Relaxed crystal structures

Sr3Ta2O7 (I4/mmm), relaxed in r2SCAN:
{"group": "I4/mmm", "cell": {"a": 4.017, "c": 20.736}, "sites": [["Sr", "2a", 0, 0, 0], ["Sr", "4e", 0, 0, 0.1864], ["Ta", "4e", 0, 0, 0.4025], ["O", "2b", 0, 0, 0.5], ["O", "4e", 0, 0, 0.303], ["O", "8g", 0, 0.5, 0.0969]]}

BaTaO3 (P63/mmc), relaxed in r2SCAN:
{"group": "P6_3/mmc", "cell": {"a": 5.981, "c": 9.391}, "sites": [["Ba", "2a", 0, 0, 0], ["Ba", "2c", "1/3", "2/3", 0.25], ["Ta", "4f", "1/3", "2/3", 0.6173], ["O", "6g", 0.5, 0, 0], ["O", "6h", 0.826, 0.652, 0.25]]}
